Relaxed crystal structures

V2Mo2O11 (P21/m), relaxed in r2SCAN:
{"group": "P2_1/m", "cell": {"a": 4.135, "b": 26.154, "c": 3.724, "beta": 90.61}, "sites": [["V", "4f", 0.8963, 0.0429, 0.2478], ["Mo", "4f", 0.9133, 0.1793, 0.3184], ["O", "4f", 0.5149, 0.0439, 0.2458], ["O", "4f", 0.0122, 0.9702, 0.2503], ["O", "4f", 0.9978, 0.1086, 0.2553], ["O", "4f", 0.5026, 0.1796, 0.3], ["O", "4f", 0.0012, 0.1787, 0.7831], ["O", "2e", 0.9947, 0.25, 0.2581]]}

Nb2Mo2O11 (P21212), relaxed in r2SCAN:
{"group": "P2_12_12", "cell": {"a": 27.511, "b": 3.875, "c": 3.973}, "sites": [["Nb", "4c", 0.2021, 0.989, 0.9332], ["Mo", "4c", 0.0667, 0.0818, 0.9064], ["O", "4c", 0.2029, 0.9879, 0.4859], ["O", "4c", 0.2803, -0.0105, 0.0072], ["O", "4c", 0.1336, 1.0012, -0.0129], ["O", "4c", 0.0664, 0.0424, 0.4755], ["O", "4c", 0.067, 0.5253, -0.0366], ["O", "2a", 0, 0, -0.0143]]}

V2Mo3O14 (P21/m), relaxed in r2SCAN:
{"group": "P2_1/m", "cell": {"a": 4.108, "b": 33.289, "c": 3.771, "beta": 89.32}, "sites": [["V", "4f", 0.8988, 0.0333, 0.2413], ["Mo", "4f", 0.0921, 0.1399, 0.3245], ["Mo", "2e", 0.9164, 0.25, 0.1899], ["O", "4f", 0.5147, 0.0344, 0.249], ["O", "4f", 0.0131, 0.9767, 0.2499], ["O", "4f", 1.0054, 0.0847, 0.2577], ["O", "4f", 0.5066, 0.1403, 0.2979], ["O", "4f", 0.0139, 0.1393, 0.783], ["O", "4f", 0.0036, 0.1949, 0.2567], ["O", "2e", 0.5018, 0.25, 0.2162], ["O", "2e", 0.995, 0.25, 0.7315]]}

WMoO6 (P1), relaxed in r2SCAN:
{"group": "P1", "cell": {"a": 7.29, "b": 7.308, "c": 7.764, "alpha": 89.98, "beta": 89.99, "gamma": 119.34}, "sites": [["Mo", "1a", 0.472, 0, 0.034], ["Mo", "1a", 0.0135, 0.4677, 0.0343], ["Mo", "1a", 0.5493, 0.5388, 0.967], ["W", "1a", 0.5403, 0.0139, 0.5335], ["W", "1a", 0.0153, 0.5311, 0.5343], ["W", "1a", 0.4935, 0.4895, 0.4668], ["O", "1a", 0.4367, 0.2223, 0.0154], ["O", "1a", 0.7987, 0.2118, 0.0222], ["O", "1a", 0.8025, 0.5793, 0.0224], ["O", "1a", 0.5864, 0.7966, 0.9836], ["O", "1a", 0.2173, 0.7911, 0.993], ["O", "1a", 0.2286, 0.4299, 0.9777], ["O", "1a", 0.4415, 0.2182, 0.4845], ["O", "1a", 0.8062, 0.2225, 0.4932], ["O", "1a", 0.7971, 0.5793, 0.4778], ["O", "1a", 0.5869, 0.7902, 0.5141], ["O", "1a", 0.2285, 0.7988, 0.5211], ["O", "1a", 0.2261, 0.4362, 0.5217], ["O", "1a", 0.4944, 0.9794, 0.2558], ["O", "1a", 0.0462, 0.5111, 0.2555], ["O", "1a", 0.487, 0.5149, 0.2439], ["O", "1a", 0.5293, 0.0331, 0.7575], ["O", "1a", 0.9808, 0.5, 0.7574], ["O", "1a", 0.5416, 0.4999, 0.746]]}

CuW3Mo3O18 (P3), relaxed in r2SCAN:
{"group": "P3", "cell": {"a": 7.455, "c": 7.584}, "sites": [["Cu", "1a", 0, 0, 0], ["W", "3d", 0.1393, 0.3367, 0.7362], ["Mo", "3d", 0.1302, 0.7924, 0.2469], ["O", "3d", 0.0914, 0.5404, 0.2251], ["O", "3d", 0.093, 0.55, 0.7584], ["O", "3d", 0.1464, 0.845, 0.9902], ["O", "3d", 0.18, 0.8129, 0.4924], ["O", "3d", 0.2414, 0.1218, 0.7204], ["O", "3d", 0.2432, 0.1199, 0.2626]]}

MoTeO6 (P21/c), relaxed in r2SCAN:
{"group": "P2_1/c", "cell": {"a": 14.4, "b": 5.063, "c": 5.313, "beta": 93.62}, "sites": [["Te", "2a", 0, 0, 0], ["Te", "2b", 0.5, 0, 0], ["Mo", "4e", 0.75, 0.9881, 0.9312], ["O", "4e", 0.7778, 0.8124, 0.2989], ["O", "4e", 0.7231, 0.1817, 0.6688], ["O", "4e", 0.8738, 0.1154, 0.9955], ["O", "4e", 0.6264, 0.8916, 0.0038], ["O", "4e", 0.0322, 0.1918, 0.3077], ["O", "4e", 0.5314, 0.1913, 0.3081]]}

MoTeO6 (P-1), relaxed in r2SCAN:
{"group": "P-1", "cell": {"a": 7.343, "b": 7.307, "c": 7.208, "alpha": 87.37, "beta": 87.42, "gamma": 87.53}, "sites": [["Te", "2i", 0.748, 0.7484, 0.0001], ["Te", "2i", 0.2472, 0.7521, 0.0042], ["Mo", "2i", 0.7878, 0.7719, 0.5002], ["Mo", "2i", 0.289, 0.7283, 0.4923], ["O", "2i", -0.0017, 0.8093, 0.9385], ["O", "2i", 0.6913, -0.0006, 0.0639], ["O", "2i", 0.4984, 0.6908, 0.0642], ["O", "2i", 0.8093, 0.4991, 0.9341], ["O", "2i", 0.8014, 0.6896, 0.252], ["O", "2i", 0.6933, 0.8067, 0.7478], ["O", "2i", 0.1911, 0.8073, 0.2562], ["O", "2i", 0.3043, 0.6977, 0.7513], ["O", "2i", 0.0028, 0.6869, 0.5557], ["O", "2i", 0.8181, 0.0028, 0.4461], ["O", "2i", 0.505, 0.8109, 0.4468], ["O", "2i", 0.6842, 0.502, 0.5543]]}
